Relaxed point defects in CsGaSe2 (C2/c)

Each is one defect in a periodic cell, named by the atoms that it adds and removes. Nearby atoms may have rearranged, and its site needn't be the most stable one. Unless it was free, the lattice is the bulk crystal's, which may come from another functional.

One interstitial Ga atom (Cs16Ga17Se32, charge +2, atomic moments summing to 0.7 μB), relaxed in r2SCAN:
65
Lattice="0 -11.1302 0 -11.1304 0 -0.0035 2.7874 0 -16.7379" pbc="T T T"
Ga -3.529 -0.551 -15.77
Se -3.571 -9.115 -15.366
Se 2.27 -3.649 -15.357
Se -0.549 -6.401 -15.307
Se -6.145 -0.691 -15.322
Cs 2.164 -9.035 -15.1
Cs -3.257 -3.94 -15.08
Cs -0.163 -0.954 -15.085
Cs -6.27 -6.314 -15.038
Ga -1.929 -7.783 -13.852
Ga 0.826 -4.95 -13.837
Ga -7.548 -2.311 -13.818
Ga -4.981 -10.355 -13.684
Se -3.406 -0.817 -12.802
Se -0.503 -9.235 -12.662
Se -3.408 -6.379 -12.618
Se -6.02 -3.599 -12.556
Se -0.662 -3.53 -12.607
Se -8.846 -0.727 -12.584
Se -6.41 -9.014 -12.462
Se -8.961 -6.405 -12.505
Ga -2.011 -10.534 -11.344
Ga 0.842 -2.192 -11.29
Ga -4.782 -7.746 -11.206
Ga -7.562 -4.919 -11.235
Cs -0.692 -6.284 -10.087
Cs -9.091 -9.096 -9.978
Cs -3.403 -3.47 -10.037
Cs -6.234 -0.753 -10.031
Se -0.638 -0.799 -9.906
Se -3.425 -9.231 -9.846
Se -6.132 -6.292 -9.794
Se -8.942 -3.525 -9.779
Se 0.62 -7.56 -7.009
Se -7.703 -10.366 -6.927
Se -2.184 -4.763 -6.882
Se -4.913 -2.024 -6.931
Cs -4.878 -7.59 -6.671
Cs 0.621 -2.063 -6.688
Cs -2.152 -10.428 -6.626
Cs -7.65 -4.795 -6.614
Ga -9.14 -8.926 -5.534
Ga -0.746 -6.198 -5.508
Ga -6.303 -0.637 -5.49
Ga -3.575 -3.37 -5.413
Se 0.589 -10.413 -4.254
Se -4.969 -10.263 -4.173
Se -2.234 -7.565 -4.215
Se -7.656 -7.537 -4.245
Se 0.62 -4.712 -4.211
Se -7.818 -1.972 -4.184
Se -4.928 -4.795 -4.028
Se -2.141 -2.02 -4.034
Ga -0.748 -8.926 -2.931
Ga -9.145 -6.195 -2.928
Ga -6.427 -3.36 -2.849
Ga -3.577 -0.53 -2.847
Cs -7.888 -10.2 -1.98
Cs -10.493 -2.012 -1.752
Cs -4.939 -7.583 -1.739
Cs -2.063 -4.887 -1.738
Se -2.155 -10.289 -1.433
Se -10.499 -7.577 -1.436
Se -7.785 -4.787 -1.428
Se -5.071 -1.872 -1.268

Se in place of one Cs atom (Cs15Ga16Se33, charge +1), loosely relaxed in r2SCAN:
64
Lattice="0 -11.1302 0 -11.1304 0 -0.0035 2.7874 0 -16.7379" pbc="T T T"
Se -3.427 -8.916 -15.397
Se 2.233 -3.441 -15.395
Cs 2.023 -9.112 -15.293
Se -0.607 -6.288 -15.325
Se -6.277 -0.618 -15.329
Cs -3.752 -3.753 -15.172
Cs -0.755 -0.763 -15.07
Ga -4.76 -10.366 -14.071
Ga 0.778 -4.77 -14.069
Ga -2.039 -7.636 -13.833
Se -6.866 -6.863 -13.761
Ga -7.62 -2.051 -13.833
Se -0.571 -9.034 -12.56
Se -6.247 -8.84 -12.589
Se -8.84 -6.257 -12.578
Se -0.63 -3.596 -12.554
Se -9.031 -0.584 -12.574
Se -3.363 -6.134 -12.509
Se -6.119 -3.362 -12.493
Se -3.595 -0.64 -12.544
Ga -2.087 -10.374 -11.283
Ga 0.757 -2.09 -11.283
Ga -4.68 -7.527 -11.133
Ga -7.523 -4.683 -11.13
Cs -3.391 -3.392 -10.069
Cs -9.101 -9.108 -9.981
Cs -0.74 -6.311 -9.992
Cs -6.312 -0.74 -9.997
Se -0.719 -0.722 -9.877
Se -6.222 -6.227 -9.769
Se -3.476 -9.066 -9.734
Se -9.067 -3.48 -9.736
Se -7.652 -10.433 -6.953
Se 0.686 -7.669 -7.006
Se -2.098 -4.865 -6.963
Se -4.855 -2.084 -7.01
Cs -2.095 -10.454 -6.595
Cs -4.872 -7.654 -6.627
Cs -7.645 -4.862 -6.592
Cs 0.676 -2.085 -6.643
Ga -9.07 -9.032 -5.509
Ga -0.694 -6.285 -5.524
Ga -3.496 -3.459 -5.508
Ga -6.231 -0.714 -5.517
Se 0.689 -10.512 -4.22
Se -4.879 -10.376 -4.201
Se -7.585 -7.665 -4.232
Se -2.166 -7.661 -4.232
Se -4.862 -4.936 -4.22
Se 0.681 -4.809 -4.243
Se -7.712 -2.08 -4.232
Se -2.022 -2.105 -4.195
Ga -0.663 -9.006 -2.917
Ga -9.087 -6.301 -2.94
Ga -6.258 -3.475 -2.92
Ga -3.529 -0.752 -2.903
Cs -7.668 -10.393 -1.778
Cs -4.89 -7.611 -1.79
Cs -2.045 -4.885 -1.773
Cs -10.398 -2.105 -1.79
Se -2.106 -10.448 -1.518
Se -7.681 -4.889 -1.535
Se -10.437 -7.649 -1.431
Se -4.903 -2.111 -1.402

Se in place of one Cs atom (Cs15Ga16Se33, charge +3, atomic moments summing to 1.3 μB), loosely relaxed in r2SCAN:
64
Lattice="0 -11.1302 0 -11.1304 0 -0.0035 2.7874 0 -16.7379" pbc="T T T"
Se -7.251 -5.455 -15.775
Se -3.462 -9.122 -15.383
Se -0.649 -6.429 -15.301
Se 2.237 -3.774 -15.286
Se -6.163 -0.801 -15.303
Cs 2.307 -9.02 -15.128
Cs -3.561 -3.718 -15.063
Cs -0.836 -0.619 -15.063
Ga -4.77 -10.479 -13.876
Ga -2.101 -7.813 -13.881
Ga -7.433 -2.158 -13.779
Ga 0.662 -5.154 -13.749
Se -0.713 -3.542 -12.685
Se 2.066 -0.786 -12.734
Se -0.602 -9.129 -12.555
Se -6.254 -9.045 -12.617
Se -3.526 -6.332 -12.608
Se -6.107 -3.676 -12.564
Se -8.963 -6.489 -12.515
Se -3.454 -0.84 -12.543
Ga 0.756 -2.222 -11.274
Ga -2.073 -10.498 -11.239
Ga -4.814 -7.77 -11.159
Ga -7.621 -4.97 -11.22
Cs -0.696 -6.336 -10.051
Cs -6.274 -0.748 -10.082
Cs -9.046 -9.153 -10.049
Cs -3.433 -3.534 -10.046
Se -0.635 -0.805 -9.857
Se -6.228 -6.352 -9.769
Se -9.014 -3.567 -9.802
Se -3.436 -9.139 -9.729
Se -4.859 -2.037 -7.035
Se -7.65 -10.295 -6.911
Se 0.675 -7.657 -6.918
Se -2.041 -4.853 -6.938
Cs -2.113 -10.517 -6.749
Cs -7.643 -4.904 -6.666
Cs 0.742 -2.036 -6.747
Cs -4.833 -7.635 -6.646
Ga -3.486 -3.415 -5.556
Ga -6.23 -0.646 -5.571
Ga -0.654 -6.236 -5.512
Ga -9.071 -8.964 -5.441
Se -4.872 -4.886 -4.275
Se -7.722 -2.016 -4.273
Se -4.873 -10.316 -4.218
Se -2.033 -2.046 -4.217
Se -10.376 -10.515 -4.096
Se 0.635 -4.713 -4.134
Se -2.089 -7.475 -3.982
Se -7.71 -7.661 -3.941
Ga -1.037 -9.377 -3.192
Ga -6.206 -3.36 -3.006
Ga -3.564 -0.723 -2.94
Ga -8.929 -5.958 -2.848
Cs -7.569 -10.533 -1.672
Cs -4.909 -7.622 -1.653
Cs -2.483 -4.558 -1.676
Cs -10.395 -2.127 -1.668
Se -7.481 -4.703 -1.474
Se -2.142 -10.479 -1.446
Se -4.955 -1.987 -1.439
Se -10.698 -6.501 -1.003

Se in place of one Cs atom (Cs15Ga16Se33, charge -1), relaxed in r2SCAN:
64
Lattice="0 -11.1302 0 -11.1304 0 -0.0035 2.7874 0 -16.7379" pbc="T T T"
Se -3.454 -9.058 -15.422
Se -0.664 -6.299 -15.363
Se 2.085 -3.471 -15.425
Se -6.288 -0.677 -15.367
Cs -6.225 -6.239 -15.056
Cs -3.485 -3.498 -15.068
Cs 2.067 -9.072 -15.041
Cs -0.722 -0.732 -15.039
Ga -4.857 -10.406 -13.936
Ga -2.05 -7.725 -13.919
Ga 0.738 -4.866 -13.934
Ga -7.718 -2.064 -13.925
Se -6.324 -8.998 -12.679
Se -8.981 -6.328 -12.681
Se -0.604 -9.117 -12.627
Se -3.377 -6.207 -12.607
Se -0.749 -3.539 -12.601
Se -6.194 -3.381 -12.61
Se -3.529 -0.76 -12.6
Se 2.018 -0.617 -12.633
Ga -4.753 -7.741 -11.416
Ga -7.725 -4.756 -11.417
Ga -2.101 -10.449 -11.31
Ga 0.686 -2.109 -11.309
Cs -0.264 -6.586 -10.077
Cs -3.414 -3.435 -10.08
Cs -6.602 -0.26 -10.064
Se -6.136 -6.145 -10.045
Se -0.75 -0.755 -9.859
Se -3.467 -9.052 -9.832
Se -9.043 -3.473 -9.837
Se -7.663 -7.612 -9.029
Se -4.937 -2.118 -6.98
Se 0.577 -7.778 -6.858
Se -2.116 -4.93 -6.923
Se -7.772 -10.548 -6.825
Cs -4.952 -7.737 -6.707
Cs 0.675 -2.099 -6.696
Cs -2.105 -10.449 -6.641
Cs -7.739 -4.938 -6.644
Ga -3.54 -3.498 -5.522
Ga -6.305 -0.773 -5.455
Ga -9.12 -9.09 -5.417
Ga -0.744 -6.341 -5.438
Se -4.906 -10.432 -4.165
Se -4.898 -4.977 -4.198
Se -2.06 -2.13 -4.202
Se 0.638 -10.554 -4.088
Se -7.632 -7.704 -4.138
Se -2.231 -7.681 -4.106
Se 0.635 -4.848 -4.145
Se -7.75 -2.152 -4.129
Ga -9.102 -6.318 -2.854
Ga -6.263 -3.526 -2.866
Ga -3.518 -0.762 -2.87
Ga -0.742 -9.059 -2.828
Cs -7.673 -10.475 -1.723
Cs -4.904 -7.672 -1.7
Cs -2.13 -4.886 -1.732
Cs -10.465 -2.122 -1.7
Se -2.144 -10.484 -1.4
Se -10.488 -7.671 -1.361
Se -7.67 -4.921 -1.418
Se -4.883 -2.15 -1.387

Se in place of one Cs atom (Cs15Ga16Se33, charge -3), loosely relaxed in r2SCAN:
64
Lattice="0 -11.1302 0 -11.1304 0 -0.0035 2.7874 0 -16.7379" pbc="T T T"
Se -5.159 -7.35 -16.586
Se 2.152 -3.534 -15.317
Se -3.005 -9.489 -15.166
Se -0.601 -6.343 -15.199
Cs -3.849 -4.084 -15.186
Se -6.16 -0.776 -15.198
Cs -8.465 -8.723 -15.105
Cs -0.536 -0.854 -14.993
Ga -4.686 -10.526 -13.772
Ga -1.974 -7.811 -13.766
Ga 0.798 -4.891 -13.808
Ga -7.624 -2.171 -13.817
Se -6.182 -9.138 -12.499
Se -9.004 -6.353 -12.455
Se -3.374 -6.317 -12.511
Se -6.16 -3.506 -12.471
Se -0.706 -3.512 -12.52
Se -9.003 -0.665 -12.531
Se -0.486 -9.11 -12.381
Se -3.394 -0.883 -12.382
Ga -2.036 -10.465 -11.162
Ga -4.774 -7.727 -11.208
Ga -7.63 -4.875 -11.198
Ga 0.779 -2.154 -11.211
Cs -8.969 -9.027 -10.058
Cs -3.489 -3.55 -10.096
Cs -6.277 -0.696 -10.073
Cs -0.673 -6.26 -10.042
Se -6.211 -6.298 -9.786
Se -3.42 -9.075 -9.669
Se -9.001 -3.5 -9.678
Se -0.615 -0.752 -9.746
Se -4.919 -1.96 -7.066
Se -7.698 -10.173 -6.952
Se 0.664 -7.554 -6.995
Se -2.264 -4.808 -7.05
Cs -2.116 -10.402 -6.659
Cs -5.039 -7.582 -6.65
Cs 0.594 -2.092 -6.611
Cs -7.834 -4.896 -6.445
Ga -3.585 -3.383 -5.579
Ga -6.285 -0.522 -5.611
Ga -0.739 -6.084 -5.508
Ga -9.141 -8.836 -5.405
Se -2.346 -7.574 -4.462
Se -7.776 -1.855 -4.354
Se 0.592 -10.382 -4.22
Se -4.934 -10.245 -4.232
Se -4.979 -4.799 -4.23
Se 0.566 -4.693 -4.234
Se -2.139 -2.023 -4.228
Se -7.714 -7.564 -3.955
Ga -0.926 -8.901 -3.053
Ga -6.364 -3.251 -3.002
Ga -3.609 -0.632 -2.927
Ga -8.765 -6.642 -1.902
Cs -2.19 -4.782 -1.847
Cs -10.583 -1.96 -1.789
Cs -7.688 -10.414 -1.609
Cs -4.886 -7.606 -1.595
Se -7.956 -4.306 -1.612
Se -2.217 -10.356 -1.532
Se 0.087 -7.443 -1.508
Se -4.968 -1.979 -1.445

Se in place of one Cs atom (Cs15Ga16Se33, charge +2, atomic moments summing to 0.6 μB), relaxed in r2SCAN:
64
Lattice="0 -11.1302 0 -11.1304 0 -0.0035 2.7874 0 -16.7379" pbc="T T T"
Se -7.263 -5.528 -15.707
Se -3.474 -9.106 -15.357
Se -0.648 -6.418 -15.294
Se 2.239 -3.776 -15.325
Se -6.171 -0.803 -15.29
Cs 2.323 -9.006 -15.093
Cs -3.587 -3.76 -15.066
Cs -0.854 -0.615 -15.07
Ga -4.787 -10.475 -13.85
Ga -2.098 -7.794 -13.856
Ga 0.682 -5.122 -13.773
Ga -7.467 -2.175 -13.798
Se -0.715 -3.54 -12.692
Se 2.056 -0.783 -12.743
Se -6.283 -9.099 -12.566
Se -3.478 -6.306 -12.569
Se -6.116 -3.662 -12.563
Se -0.589 -9.12 -12.537
Se -8.985 -6.484 -12.501
Se -3.459 -0.85 -12.532
Ga 0.761 -2.228 -11.288
Ga -2.081 -10.49 -11.245
Ga -4.82 -7.763 -11.208
Ga -7.628 -4.964 -11.228
Cs -9.042 -9.148 -10.061
Cs -0.701 -6.344 -10.053
Cs -3.441 -3.533 -10.063
Cs -6.266 -0.755 -10.093
Se -0.629 -0.804 -9.878
Se -6.229 -6.346 -9.787
Se -9.009 -3.558 -9.796
Se -3.446 -9.129 -9.738
Se -4.857 -2.025 -7.041
Se -7.637 -10.278 -6.886
Se 0.652 -7.673 -6.921
Se -2.074 -4.864 -6.941
Cs -2.118 -10.514 -6.745
Cs 0.75 -2.034 -6.724
Cs -4.838 -7.629 -6.632
Cs -7.657 -4.907 -6.63
Ga -3.491 -3.406 -5.557
Ga -0.651 -6.218 -5.498
Ga -6.211 -0.633 -5.548
Ga -9.073 -8.942 -5.424
Se -4.867 -4.889 -4.278
Se -7.708 -2.01 -4.291
Se -4.851 -10.296 -4.214
Se 0.655 -4.656 -4.241
Se -2.024 -2.029 -4.24
Se -10.366 -10.52 -4.092
Se -2.108 -7.496 -4.011
Se -7.754 -7.625 -3.91
Ga -1.038 -9.379 -3.2
Ga -6.203 -3.357 -3.011
Ga -3.56 -0.727 -2.945
Ga -9.047 -5.931 -2.818
Cs -7.528 -10.551 -1.68
Cs -4.939 -7.581 -1.664
Cs -2.369 -4.599 -1.738
Cs -10.369 -2.144 -1.692
Se -2.138 -10.487 -1.451
Se -7.518 -4.672 -1.5
Se -4.908 -2.028 -1.435
Se -10.612 -6.644 -0.943

Se in place of one Cs atom (Cs15Ga16Se33, charge -2, atomic moments summing to 0.6 μB), relaxed in r2SCAN:
64
Lattice="0 -11.1302 0 -11.1304 0 -0.0035 2.7874 0 -16.7379" pbc="T T T"
Se 2.052 -3.448 -15.299
Se -3.329 -9.233 -15.218
Se -0.668 -6.299 -15.201
Se -6.233 -0.717 -15.197
Cs -3.836 -3.948 -15.141
Cs 2.44 -8.774 -14.962
Cs -0.711 -0.73 -14.96
Ga -2.076 -7.735 -13.775
Ga 0.725 -4.839 -13.795
Ga -7.683 -2.121 -13.801
Ga -4.791 -10.481 -13.742
Se -0.577 -9.085 -12.459
Se -9.049 -6.296 -12.457
Se -3.443 -6.255 -12.471
Se -6.208 -3.48 -12.486
Se -0.774 -3.478 -12.489
Se 2.075 -0.628 -12.495
Se -6.261 -9.099 -12.435
Se -3.439 -0.838 -12.423
Ga -2.079 -10.443 -11.168
Ga -4.826 -7.687 -11.174
Ga -7.661 -4.842 -11.187
Ga 0.724 -2.123 -11.189
Cs -9.033 -9.021 -10.073
Cs -0.695 -6.26 -10.074
Cs -3.49 -3.523 -10.066
Cs -6.284 -0.728 -10.078
Se -3.441 -9.054 -9.671
Se -6.251 -6.256 -9.746
Se -9.037 -3.471 -9.672
Se -0.661 -0.717 -9.725
Se -7.646 -10.302 -6.998
Se 0.704 -7.565 -6.999
Se -4.864 -2.065 -7.022
Se -2.088 -4.829 -6.909
Cs -4.942 -7.609 -6.657
Cs -2.115 -10.461 -6.649
Cs 0.636 -2.176 -6.58
Cs -7.719 -4.866 -6.491
Ga -6.245 -0.609 -5.593
Ga -9.076 -8.942 -5.503
Ga -3.531 -3.443 -5.495
Ga -0.662 -6.236 -5.437
Se -2.277 -7.657 -4.374
Se 0.635 -10.484 -4.318
Se -7.74 -1.899 -4.297
Se -4.871 -10.329 -4.236
Se -2.063 -2.097 -4.172
Se -7.613 -7.647 -4.134
Se -4.92 -4.86 -4.144
Se -10.416 -4.923 -4.015
Ga -0.851 -9.058 -3.038
Ga -6.26 -3.241 -2.957
Ga -3.556 -0.703 -2.899
Ga -8.999 -6.454 -2.496
Cs -7.769 -10.291 -1.656
Cs -4.671 -7.773 -1.68
Cs -2.077 -4.906 -1.694
Cs -10.601 -1.88 -1.678
Se -7.975 -4.187 -1.622
Se -2.151 -10.451 -1.511
Se -10.782 -7.798 -1.468
Se -4.913 -1.991 -1.394
Se -7.743 -6.77 -0.368

Se in place of one Cs atom (Cs15Ga16Se33, charge -4, atomic moments summing to 0.6 μB), relaxed in r2SCAN:
64
Lattice="0 -11.1302 0 -11.1304 0 -0.0035 2.7874 0 -16.7379" pbc="T T T"
Se -5.155 -7.347 -16.563
Se 2.111 -3.501 -15.342
Se -2.974 -9.52 -15.196
Se -0.613 -6.362 -15.246
Se -6.159 -0.773 -15.246
Cs -8.502 -8.73 -15.069
Cs -3.848 -4.054 -15.146
Cs -0.533 -0.869 -14.935
Ga 0.756 -4.883 -13.885
Ga -7.637 -2.146 -13.896
Ga -4.673 -10.539 -13.838
Ga -1.962 -7.836 -13.832
Se -6.156 -9.145 -12.491
Se -9.028 -6.316 -12.457
Se -3.36 -6.345 -12.51
Se -6.198 -3.487 -12.473
Se -0.703 -3.51 -12.491
Se -9.001 -0.676 -12.509
Se -0.506 -9.102 -12.345
Se -3.399 -0.85 -12.337
Ga -4.776 -7.721 -11.196
Ga -7.635 -4.873 -11.2
Ga 0.765 -2.138 -11.182
Ga -2.031 -10.457 -11.111
Cs -8.94 -9.003 -10.093
Cs -0.665 -6.25 -10.075
Cs -3.512 -3.578 -10.134
Cs -6.277 -0.709 -10.104
Se -6.218 -6.278 -9.751
Se -8.995 -3.495 -9.672
Se -0.605 -0.734 -9.677
Se -3.428 -9.053 -9.632
Se -2.272 -4.826 -7.064
Se -4.91 -1.959 -7.069
Se -7.692 -10.174 -6.964
Se 0.661 -7.561 -6.994
Cs -2.109 -10.413 -6.666
Cs -5.025 -7.584 -6.668
Cs 0.609 -2.086 -6.626
Cs -7.826 -4.895 -6.471
Ga -3.582 -3.396 -5.588
Ga -6.289 -0.53 -5.619
Ga -0.744 -6.086 -5.511
Ga -9.133 -8.839 -5.406
Se -2.345 -7.583 -4.462
Se -7.772 -1.863 -4.352
Se 0.56 -4.679 -4.258
Se 0.602 -10.387 -4.213
Se -4.928 -10.259 -4.242
Se -4.972 -4.811 -4.23
Se -2.14 -2.026 -4.244
Se -7.717 -7.553 -3.955
Ga -0.918 -8.903 -3.047
Ga -6.362 -3.263 -2.996
Ga -3.598 -0.637 -2.927
Ga -8.757 -6.644 -1.884
Cs -2.188 -4.788 -1.806
Cs -10.582 -1.953 -1.753
Cs -7.675 -10.414 -1.561
Cs -4.884 -7.624 -1.554
Se -7.952 -4.304 -1.607
Se -2.216 -10.359 -1.527
Se 0.091 -7.455 -1.501
Se -4.966 -1.976 -1.449

Se in place of one Ga atom (Cs16Ga15Se33, charge +1), relaxed in r2SCAN:
64
Lattice="0 -11.1302 0 -11.1304 0 -0.0035 2.7874 0 -16.7379" pbc="T T T"
Se -3.478 -9.036 -15.361
Se 2.1 -3.486 -15.358
Se -0.687 -6.263 -15.27
Se -6.256 -0.694 -15.27
Cs 2.072 -9.067 -14.958
Cs -6.255 -6.261 -15.029
Cs -3.449 -3.456 -14.973
Cs -0.689 -0.699 -14.988
Ga -4.836 -10.404 -13.852
Ga -2.112 -7.676 -13.852
Ga 0.735 -4.848 -13.851
Ga -7.669 -2.121 -13.854
Se -6.322 -9.028 -12.563
Se -0.631 -9.048 -12.552
Se -9.024 -6.331 -12.56
Se -3.486 -6.192 -12.56
Se -6.185 -3.488 -12.554
Se -0.749 -3.471 -12.559
Se -3.468 -0.76 -12.554
Se 2.088 -0.641 -12.552
Ga -4.843 -7.673 -11.25
Ga -7.669 -4.848 -11.251
Ga -2.111 -10.409 -11.249
Ga 0.728 -2.117 -11.244
Cs -9.041 -9.04 -10.107
Cs -0.686 -6.263 -10.145
Cs -3.47 -3.475 -10.095
Cs -6.255 -0.695 -10.136
Se -3.474 -9.037 -9.752
Se -6.257 -6.26 -9.82
Se -0.689 -0.694 -9.827
Se -9.035 -3.484 -9.749
Se 0.735 -7.616 -6.976
Se -4.861 -2.074 -7.001
Se -7.61 -10.355 -6.918
Se -2.01 -4.826 -6.91
Cs -2.128 -10.472 -6.692
Cs -4.834 -7.62 -6.743
Cs -7.614 -4.827 -6.672
Cs 0.728 -2.049 -6.744
Ga -9.128 -9.071 -5.52
Ga -0.721 -6.345 -5.519
Ga -3.488 -3.439 -5.507
Ga -6.224 -0.697 -5.508
Se 0.675 -10.55 -4.213
Se -4.873 -10.337 -4.204
Se -7.616 -7.694 -4.153
Se -2.212 -7.667 -4.225
Se -4.85 -4.923 -4.209
Se 0.654 -4.827 -4.157
Se -7.712 -2.066 -4.22
Se -2 -2.091 -4.196
Ga -0.79 -9.125 -2.962
Ga -6.148 -3.356 -2.942
Ga -3.502 -0.71 -2.9
Se -9.094 -6.305 -2.759
Cs -7.608 -10.515 -1.668
Cs -2.172 -4.821 -1.667
Cs -4.829 -7.667 -1.633
Cs -10.456 -2.041 -1.635
Se -2.121 -10.461 -1.459
Se -10.639 -7.853 -1.363
Se -7.47 -4.677 -1.41
Se -4.836 -2.046 -1.393

Cs in place of one Se atom (Cs17Ga16Se31, charge +1), relaxed in r2SCAN:
64
Lattice="0 -11.1302 0 -11.1304 0 -0.0035 2.7874 0 -16.7379" pbc="T T T"
Cs 1.717 -8.555 -15.566
Se -3.744 -9.133 -15.386
Se -0.927 -6.218 -15.403
Se 2.048 -3.686 -15.322
Cs -3.607 -3.454 -15.067
Cs -0.703 -0.809 -15.11
Cs -6.26 -6.33 -14.996
Se -6.828 -0.578 -14.862
Ga -2.346 -7.67 -14.029
Ga 0.617 -5.024 -13.891
Ga -4.992 -10.472 -13.741
Ga -8.089 -2.372 -13.497
Se -0.795 -8.988 -12.819
Se -9.029 -6.471 -12.558
Se -3.465 -6.151 -12.575
Se -0.758 -3.575 -12.6
Se -3.484 -0.819 -12.571
Cs -9.047 -10.329 -12.483
Se -6.214 -3.547 -12.546
Se -6.169 -8.937 -12.324
Ga 1.097 -2.387 -11.638
Ga -1.984 -10.485 -11.374
Ga -7.568 -4.993 -11.237
Ga -4.603 -7.643 -11.105
Cs -0.696 -6.345 -10.153
Se -0.215 -0.649 -10.231
Cs -3.335 -3.441 -10.077
Cs -6.224 -0.787 -10.023
Se -8.999 -3.652 -9.804
Se -3.222 -9.114 -9.744
Se -6 -6.162 -9.73
Cs -8.613 -8.453 -9.505
Se -4.859 -2.093 -6.987
Se -7.67 -10.482 -6.912
Se 0.6 -7.672 -6.897
Se -2.095 -4.881 -6.941
Cs 0.687 -2.101 -6.784
Cs -2.04 -10.471 -6.615
Cs -4.775 -7.665 -6.647
Cs -7.621 -4.827 -6.606
Ga -9.087 -9.052 -5.474
Ga -3.495 -3.476 -5.499
Ga -6.239 -0.745 -5.481
Ga -0.724 -6.247 -5.438
Se 0.694 -10.553 -4.184
Se -4.888 -10.382 -4.191
Se -7.587 -7.659 -4.239
Se -4.869 -4.941 -4.187
Se 0.674 -4.762 -4.187
Se -7.738 -2.096 -4.19
Se -2.018 -2.114 -4.187
Se -2.179 -7.642 -4.135
Ga -0.672 -9.047 -2.915
Ga -9.049 -6.251 -2.949
Ga -6.258 -3.471 -2.892
Ga -3.518 -0.746 -2.914
Cs -7.722 -10.473 -1.753
Cs -2.135 -4.84 -1.753
Cs -4.981 -7.671 -1.729
Cs -10.445 -2.098 -1.585
Se -2.095 -10.476 -1.482
Se -10.374 -7.668 -1.481
Se -7.665 -4.879 -1.459
Se -4.898 -2.088 -1.4

Cs in place of one Se atom (Cs17Ga16Se31, charge +3), relaxed in r2SCAN:
64
Lattice="0 -11.1302 0 -11.1304 0 -0.0035 2.7874 0 -16.7379" pbc="T T T"
Cs 2.27 -9.369 -15.388
Se -3.449 -9.01 -15.321
Cs -5.976 -6.41 -15.303
Se -0.586 -6.345 -15.317
Se 2.309 -3.67 -15.272
Se -6.215 -0.749 -15.256
Cs -3.577 -3.37 -15.181
Cs -0.838 -0.492 -15.126
Ga 0.276 -4.376 -14.392
Ga -4.842 -10.381 -13.858
Ga -2.136 -7.636 -13.804
Ga -7.635 -2.054 -13.787
Se -6.359 -8.973 -12.581
Cs -9.018 -6.64 -12.592
Se -3.482 -6.103 -12.558
Se -0.813 -3.488 -12.572
Se -3.465 -0.709 -12.561
Se 2.083 -0.601 -12.562
Se -0.579 -8.975 -12.546
Se -6.142 -3.524 -12.543
Ga -2.096 -10.376 -11.259
Ga -4.814 -7.64 -11.306
Ga 0.684 -2.04 -11.316
Ga -7.229 -4.387 -10.709
Cs -6.113 -0.496 -10.011
Cs -3.373 -3.367 -9.943
Se -3.493 -9.008 -9.792
Se -6.378 -6.368 -9.795
Cs -0.955 -6.4 -9.837
Se -9.25 -3.646 -9.831
Se -0.731 -0.735 -9.845
Cs -9.211 -9.347 -9.745
Se 0.716 -7.637 -6.964
Se -4.905 -2.112 -7.006
Se -7.638 -10.445 -6.901
Se -2.09 -4.86 -6.921
Cs -2.107 -10.447 -6.572
Cs -4.875 -7.66 -6.578
Cs 0.705 -2.082 -6.583
Cs -7.662 -4.878 -6.514
Ga -9.058 -9.028 -5.469
Ga -0.674 -6.272 -5.484
Ga -3.516 -3.457 -5.498
Ga -6.236 -0.741 -5.48
Se -10.426 -10.505 -4.182
Se -4.88 -10.39 -4.184
Se -7.588 -7.668 -4.161
Se -2.153 -7.647 -4.203
Se -4.862 -4.935 -4.184
Se 0.685 -4.795 -4.181
Se -7.709 -2.081 -4.159
Se -2.03 -2.097 -4.208
Ga -0.679 -9.021 -2.912
Ga -9.071 -6.275 -2.898
Ga -6.22 -3.454 -2.882
Ga -3.509 -0.744 -2.904
Cs -7.633 -10.451 -1.775
Cs -4.865 -7.656 -1.788
Cs -2.078 -4.877 -1.835
Cs -10.445 -2.084 -1.778
Se -2.105 -10.442 -1.489
Se -7.654 -4.857 -1.467
Se -10.458 -7.635 -1.408
Se -4.835 -2.112 -1.37

Cs in place of one Se atom (Cs17Ga16Se31, charge -1), relaxed in r2SCAN:
64
Lattice="0 -11.1302 0 -11.1304 0 -0.0035 2.7874 0 -16.7379" pbc="T T T"
Se -3.432 -9.087 -15.465
Se -0.484 -6.588 -15.456
Se -6.187 -0.606 -15.468
Se 2.064 -3.645 -15.447
Cs 2.228 -9.192 -15.128
Cs -6.322 -6.178 -15.009
Cs -3.776 -3.333 -15.043
Cs -0.642 -0.888 -15.016
Ga -4.848 -10.44 -14.023
Ga -2.027 -7.779 -14.029
Ga 0.742 -5.031 -14.011
Ga -8.304 -1.739 -13.801
Se -3.421 -6.279 -12.774
Se -0.903 -3.815 -12.787
Se -0.618 -9.15 -12.6
Se -6.272 -9.066 -12.57
Se -8.914 -6.385 -12.609
Se -3.461 -0.726 -12.649
Se -6.52 -3.079 -12.454
Ga 0.868 -2.534 -11.545
Ga -4.754 -7.649 -11.354
Ga -7.655 -4.759 -11.259
Cs -9.109 -10.704 -11.209
Ga -2.078 -10.503 -11.225
Cs -0.823 -6.383 -10.262
Cs -3.385 -3.468 -10.308
Cs -5.781 -0.538 -9.955
Se -5.851 -5.99 -9.941
Se -3.408 -8.977 -9.811
Se -0.891 -0.867 -9.798
Se -9.226 -4.068 -9.56
Cs -8.506 -7.784 -9.378
Se -7.722 -10.451 -6.969
Se -4.889 -2.123 -6.975
Se 0.472 -7.746 -6.886
Se -2.135 -4.888 -6.92
Cs 0.63 -2.159 -6.811
Cs -2.102 -10.485 -6.667
Cs -4.778 -7.6 -6.688
Cs -7.559 -4.796 -6.554
Ga -9.151 -9.064 -5.488
Ga -3.508 -3.469 -5.479
Ga -6.274 -0.723 -5.519
Ga -0.768 -6.266 -5.426
Se -7.629 -7.666 -4.271
Se 0.661 -10.559 -4.165
Se -4.892 -10.373 -4.24
Se -4.875 -4.932 -4.156
Se 0.66 -4.795 -4.194
Se -7.764 -2.069 -4.204
Se -2.031 -2.102 -4.186
Se -2.217 -7.657 -4.116
Ga -0.697 -9.046 -2.876
Ga -9.093 -6.298 -2.928
Ga -6.274 -3.437 -2.895
Ga -3.527 -0.724 -2.91
Cs -7.659 -10.417 -1.772
Cs -4.932 -7.659 -1.715
Cs -2.132 -4.881 -1.706
Cs -10.445 -2.106 -1.599
Se -2.131 -10.452 -1.464
Se -7.676 -4.888 -1.501
Se -10.425 -7.673 -1.422
Se -4.92 -2.063 -1.413
